Relaxed surfaces of Zn2GaPt3 (Pmmm)

Miller indices refer to the conventional cell with roughly a = 12.1 Å, b = 4.0 Å, c = 3.6 Å. A slab's termination, or an adsorbate's site, needn't be the most stable one. Unless it was free, the lattice is the bulk crystal's, which may come from another functional.

A (311) slab (10 Ga, 30 Pt and 20 Zn atoms), relaxed in r2SCAN+rVV10:
60
Lattice="5.3424 0 0 1.7176 14.3897 0 0 0 23.1161" pbc="T T F"
Zn 2.087 1.315 6.987
Ga 0.597 3.74 7.022
Zn 4.434 6.157 7.035
Zn 3.011 8.516 7.028
Zn 1.536 10.87 6.975
Ga 5.342 13.317 6.995
Pt 5.675 8.521 7.247
Pt 4.194 10.947 7.243
Pt 2.636 13.306 7.245
Pt 4.756 1.316 7.257
Pt 3.25 3.692 7.26
Pt 1.752 6.084 7.252
Pt 4.978 4.763 9.346
Pt 3.497 7.172 9.332
Zn 4.666 9.53 9.339
Ga 3.188 11.963 9.331
Pt 1.15 2.373 9.371
Ga 3.814 2.395 9.36
Zn 2.298 4.805 9.394
Zn 6.153 7.168 9.374
Pt 2.018 9.6 9.351
Pt 5.87 11.978 9.367
Pt 4.361 14.382 9.37
Zn 7.021 14.366 9.369
Zn 2.354 8.077 11.523
Ga 6.202 10.499 11.535
Pt 4.173 0.929 11.563
Ga 1.494 0.958 11.581
Pt 2.682 3.317 11.556
Zn 5.342 3.38 11.593
Pt 1.177 5.728 11.558
Zn 3.848 5.728 11.558
Pt 5.014 8.14 11.56
Pt 3.523 10.528 11.553
Pt 2.035 12.923 11.558
Zn 4.707 12.923 11.558
Zn 1.542 4.289 13.742
Zn 5.398 6.652 13.722
Pt 1.203 9.084 13.745
Zn 2.392 11.48 13.747
Pt 5.053 11.464 13.747
Pt 3.543 13.868 13.749
Pt 0.335 1.857 13.765
Zn 3.03 1.926 13.777
Pt 4.198 4.284 13.784
Pt 2.718 6.694 13.77
Ga 3.882 9.062 13.757
Ga 6.226 13.883 13.785
Pt 3.502 0.509 15.873
Pt 2.021 2.935 15.869
Pt 5.944 5.372 15.864
Pt 4.446 7.765 15.856
Pt 2.94 10.141 15.859
Pt 6.777 12.54 15.871
Zn 0.817 0.586 16.141
Zn 4.685 2.941 16.088
Zn 3.262 5.299 16.081
Ga 1.756 7.716 16.094
Zn 5.608 10.141 16.129
Ga 4.071 12.529 16.121

A (211) slab (10 Ga, 30 Pt and 20 Zn atoms), relaxed in r2SCAN+rVV10 with the first 24 atoms held:
60
Lattice="5.3424 0 0 -0.6357 13.1107 0 0 0 25.9661" pbc="T T F"
Zn 4.707 9.409 10.73
Pt 2.035 9.472 10.758
Zn 0.859 7.092 11.155
Pt 3.53 7.092 11.155
Pt 5.025 4.711 11.552
Zn 2.353 4.775 11.58
Pt 1.177 2.358 11.961
Ga 3.848 2.384 11.972
Zn 0 0 12.368
Pt 2.671 0 12.368
Ga 0.859 10.727 12.763
Pt 3.53 10.752 12.774
Zn 2.353 8.336 13.155
Pt -0.318 8.399 13.183
Pt 1.177 6.019 13.58
Zn 3.848 6.019 13.58
Pt 2.671 3.638 13.977
Zn 0 3.702 14.005
Ga 1.495 1.311 14.398
Pt 4.166 1.285 14.386
Pt -0.318 12.038 14.793
Zn 2.353 12.038 14.793
Pt 1.177 9.679 15.2
Ga 3.848 9.653 15.188
Ga 2.719 4.227 7.196
Zn 4.318 1.879 7.388
Pt 0.049 4.178 7.379
Pt 1.668 1.89 7.691
Ga -0.058 12.683 7.779
Zn 1.566 10.353 8.138
Pt 2.606 12.724 8.056
Pt 4.219 10.452 8.428
Zn 3.085 8.116 8.595
Pt 0.433 8.137 8.807
Zn 4.542 5.902 8.998
Pt 1.912 5.788 9.101
Ga 0.798 3.424 9.595
Pt 3.454 3.406 9.606
Zn 2.307 1.037 9.983
Pt 4.973 1.058 9.975
Ga 3.191 11.782 10.341
Pt 0.527 11.809 10.38
Zn 0.044 7.292 15.544
Pt 2.709 7.333 15.584
Zn 1.537 4.964 15.955
Pt 4.211 4.975 16
Zn 3.044 2.651 16.337
Pt 0.374 2.568 16.351
Pt 1.925 0.221 16.826
Ga 4.658 0.13 17.071
Pt 2.866 11 17.117
Zn 0.219 11.028 17.424
Pt 4.443 8.724 17.488
Ga 1.775 8.725 17.765
Pt 0.67 6.441 17.866
Zn 3.358 6.426 18.12
Pt 2.189 4.143 18.263
Zn 4.895 4.165 18.502
Pt 3.795 1.868 18.558
Zn 1.153 1.846 18.758

A (111) slab (8 Ga, 24 Pt and 16 Zn atoms), relaxed in r2SCAN+rVV10:
48
Lattice="5.3424 0 0 2.3533 12.2796 0 0 0 23.7373" pbc="T T F"
Ga 3.505 2.139 7.21
Zn 2.079 8.232 7.18
Pt 0.806 2.096 7.409
Pt 4.75 8.236 7.419
Zn 7.444 12.146 7.765
Zn 3.662 6.027 7.87
Pt 6.395 6.089 8.107
Pt 4.825 12.223 8.119
Ga 3.668 10.068 8.629
Zn 5.16 3.979 8.738
Pt 2.548 3.88 8.832
Pt 6.435 10.044 8.835
Ga 1.451 1.647 9.768
Pt 4.119 1.66 9.79
Zn 5.32 7.732 9.795
Pt 2.652 7.844 9.774
Zn 1.47 5.575 10.602
Pt 4.129 5.561 10.575
Pt 2.645 11.704 10.584
Zn 5.324 11.703 10.587
Pt 5.678 3.327 11.382
Zn 2.977 3.382 11.426
Pt 4.196 9.495 11.393
Ga 6.835 9.454 11.399
Pt 1.782 1.066 12.344
Ga 4.485 1.107 12.338
Zn 3.001 7.179 12.312
Pt 5.643 7.234 12.356
Zn 4.508 4.986 13.135
Pt 1.849 5 13.163
Zn 3.007 11.138 13.15
Pt 5.686 11.137 13.153
Zn 0.658 2.829 13.943
Pt 1.859 8.901 13.948
Pt 3.326 2.718 13.963
Ga 4.527 8.914 13.969
Pt 4.885 0.517 14.902
Pt 3.43 6.681 14.905
Zn 6.16 6.582 15
Ga 2.31 0.493 15.108
Pt 4.926 4.472 15.63
Pt 3.507 10.617 15.618
Zn 2.316 4.534 15.868
Zn 6.23 10.695 15.972
Pt 1.228 2.325 16.319
Pt 5.172 8.465 16.328
Ga 2.473 8.422 16.527
Zn 3.899 2.329 16.557

A (100) slab (2 Ga, 6 Pt and 4 Zn atoms), relaxed in r2SCAN+rVV10 with the first 4 atoms held:
12
Lattice="3.5458 0 0 0 3.9961 0 0 0 24.2175" pbc="T T F"
Pt 1.773 0 11.113
Zn 0 1.998 11.113
Zn 0 0 13.06
Pt 1.773 1.998 13.129
Ga 0 1.998 6.983
Pt 1.773 0 7.17
Zn 0 0 9.114
Pt 1.773 1.998 9.134
Pt 1.773 0 15.066
Ga 0 1.998 15.153
Pt 1.773 1.998 17
Zn 0 0 17.333
